Relaxed structures: Pa-3 SrN2O6(110) on I-42d CuInS2(110)

1 cell of SrN2O6(110) on 2 of CuInS2(110), with [001] along [1-10]; the film is strained by +2.2% and +1.2% in the plane and −1.1% along its normal. The learned potential PET-MAD placed the film on the substrate, for up to three pairs of terminations. DFT then relaxed up to 6 Å on each side of the interface, with the rest of the substrate held and the rest of the film rigid, and the same atoms of each slab alone.

The interface (Cu24In24N28O84S48Sr14), relaxed in r2SCAN+rVV10:
222
Lattice="4.4591 6.3681 0 -9.0945 6.3681 0 0 0 56" pbc="T T F"
S 1.046 3.769 6.733
S -1.272 10.137 6.733
S -1.075 0.843 6.857
S -3.393 7.211 6.857
Cu -0.854 2.984 7.533
In -5.427 5.997 7.465
In 1.35 5.997 7.465
Cu -3.172 9.352 7.533
Cu -4.719 3.312 8.715
Cu 2.058 3.312 8.715
S -2.435 3.916 8.802
S -4.753 10.284 8.802
In -9.027 6.399 8.882
In -2.251 6.399 8.882
S -6.765 7.344 9.022
S 0.012 7.344 9.022
S -5.639 4.064 10.708
S 1.138 4.064 10.708
In -1.183 3.179 10.817
Cu -5.688 6.367 10.817
Cu 1.089 6.367 10.817
In -3.501 9.547 10.817
S -3.504 7.072 10.942
S 3.273 7.072 10.942
S -6.908 7.072 12.654
S -0.131 7.072 12.654
Cu 0 0 12.767
In -4.547 3.184 12.767
In 2.229 3.184 12.767
Cu -2.318 6.368 12.767
S -2.231 4.072 12.879
S -4.549 10.441 12.879
S -1.072 0.888 14.597
S -3.39 7.256 14.597
Cu -1.159 3.184 14.71
In -5.706 6.368 14.71
In 1.071 6.368 14.71
Cu -3.477 9.552 14.71
S 1.028 3.888 14.823
S -1.29 10.256 14.823
S -2.36 3.888 16.541
S -4.678 10.256 16.541
In 0 0 16.654
Cu -4.547 3.184 16.654
Cu 2.23 3.184 16.654
In -2.318 6.368 16.654
S -6.778 7.256 16.766
S -0.001 7.257 16.766
S -5.619 4.072 18.484
S 1.157 4.073 18.484
In -1.159 3.184 18.597
Cu -5.706 6.368 18.597
Cu 1.071 6.368 18.597
In -3.477 9.552 18.597
S -3.519 7.072 18.71
S 3.257 7.072 18.71
S -6.908 7.072 20.428
S -0.131 7.072 20.428
Cu 0 0 20.541
In -4.547 3.184 20.541
In 2.23 3.184 20.541
Cu -2.318 6.368 20.541
S -2.231 4.072 20.654
S -4.549 10.441 20.654
S -1.072 0.888 22.371
S -3.39 7.256 22.371
Cu -1.159 3.184 22.484
In -5.706 6.368 22.484
In 1.071 6.368 22.484
Cu -3.477 9.552 22.484
S 1.028 3.888 22.597
S -1.29 10.256 22.597
S -2.352 3.868 24.324
S -4.696 10.252 24.298
Cu -4.553 3.202 24.447
In -2.309 6.35 24.413
In 4.43 6.36 24.436
Cu -6.862 9.512 24.409
S 0 7.265 24.549
S -6.803 7.229 24.554
S 1.188 4.103 26.218
S -5.668 4.091 26.275
In -1.095 3.18 26.371
S -3.648 7.073 26.387
In -3.506 9.544 26.359
Cu -5.854 6.386 26.494
Cu 0.987 6.403 26.474
S 3.224 7.072 26.503
Cu -2.101 6.216 27.682
Cu -8.742 6.256 27.866
In 0.021 9.087 27.911
In -6.72 9.599 28.188
S -2.385 4.065 28.294
S -0.138 6.778 28.417
S -6.777 7.176 28.427
S -4.437 10.432 28.459
O 0.802 3.97 29.719
O 4.101 6.512 30.063
O 2.359 7.804 30.123
O -0.29 9.616 30.169
N -0.948 1.159 30.483
N 1.029 4.514 30.839
O -2.049 8.589 30.981
N -0.945 9.101 31.127
O 2.182 4.785 31.189
O -0.321 1.942 31.274
Sr -2.38 3.697 31.321
O -4.721 5.652 31.317
Sr -7.187 6.808 31.326
O 0.064 4.768 31.607
N -4.069 6.446 32.021
O -0.39 9.155 32.265
O -2.9 6.152 32.394
O -4.564 7.546 32.361
O -2.951 10.824 32.505
O -4.721 12.056 32.723
O -7.189 9.017 32.824
O 2 7.689 32.899
N -4.109 10.994 32.973
O -4.629 10.113 33.686
Sr 1.987 5.209 33.846
Sr -2.468 8.446 33.812
O -2.204 3.218 33.914
N -7.104 8.432 33.927
N -2.371 1.968 33.956
O -7.042 7.176 33.965
O -0.448 6.626 34.063
N -0.971 5.813 34.858
O -7.076 9.092 34.982
O 2.014 7.761 35.063
O -0.385 9.644 35.085
O -2.161 5.957 35.209
O -0.297 4.841 35.29
O -2.128 10.921 35.254
O -4.604 7.692 35.493
O -4.908 12.283 35.496
N -5.411 4.274 35.586
O -4.805 4.979 36.432
Sr -2.461 3.613 36.58
O 2.425 5.178 36.552
N 3.59 5.665 36.577
Sr -7.005 6.794 36.586
N -4.052 7.924 36.589
O -2.889 8.415 36.617
O -0.123 2.245 36.726
N 0.486 2.953 37.569
O -0.225 8.547 37.646
O -4.649 7.673 37.669
O -4.946 12.264 37.679
O 1.715 2.821 37.77
O 1.736 7.738 38.014
O -2.415 5.803 38.109
O -0.131 3.806 38.235
O -2.593 10.899 38.24
N 0.503 7.743 38.261
O -0.005 6.963 39.103
N -2.62 5.268 39.227
O -3.033 4.094 39.272
N -6.847 5.146 39.314
Sr 2.044 5.208 39.271
O -6.417 6.32 39.267
Sr -2.504 8.386 39.271
O -5 9.813 39.44
O -0.221 0.249 40.305
O -2.419 5.877 40.305
N -5.513 9.034 40.279
O -2.603 10.971 40.425
O -6.746 9.035 40.525
O 2.364 7.581 40.76
O -0.056 4.506 40.859
O -4.789 8.231 40.892
O -0.361 9.098 40.873
N -0.863 1.09 40.963
O -0.258 1.795 41.809
O -2.122 8.363 41.929
Sr -2.458 3.61 41.962
N 0.495 4.74 41.966
O 1.658 5.231 41.993
Sr -7.008 6.797 41.957
N -0.957 8.849 41.953
O -4.67 5.429 42.103
N -4.061 6.137 42.946
O -0.102 4.489 43.046
O -0.398 9.081 43.056
O -4.693 11.852 43.187
O -2.901 5.83 43.301
O -4.609 7.138 43.425
O -2.797 10.829 43.406
O -7.011 9.031 43.486
O 2.075 7.642 43.605
N -4.014 10.918 43.668
O -4.558 10.072 44.413
O -2.339 3.198 44.593
O -7.247 7.209 44.61
N -7.144 8.447 44.572
N -2.4 1.937 44.653
Sr 2.121 5.181 44.683
Sr -2.565 8.359 44.753
O -0.467 6.662 44.922
O -7.166 9.107 45.638
N -0.943 5.816 45.695
O 2.005 7.735 45.767
O -0.276 4.81 46.033
O -2.113 5.958 46.145
O -4.718 7.566 46.222
O -0.45 9.445 46.236
O -4.855 12.286 46.162
O -6.481 4.571 46.302
N -5.391 4.141 46.717
Sr -2.394 3.568 47.156
O 2.523 5.231 47.31
N 3.715 5.596 47.288
Sr -7.147 6.979 47.271
N -4.258 8.018 47.328
O -3.128 8.526 47.33
O -0.303 2.133 47.52
O -4.764 4.741 47.62
O -4.96 7.938 48.343
O -4.689 12.042 48.316
N 0.001 2.627 48.658
O 1.061 2.31 49.183
O -0.816 3.412 49.187
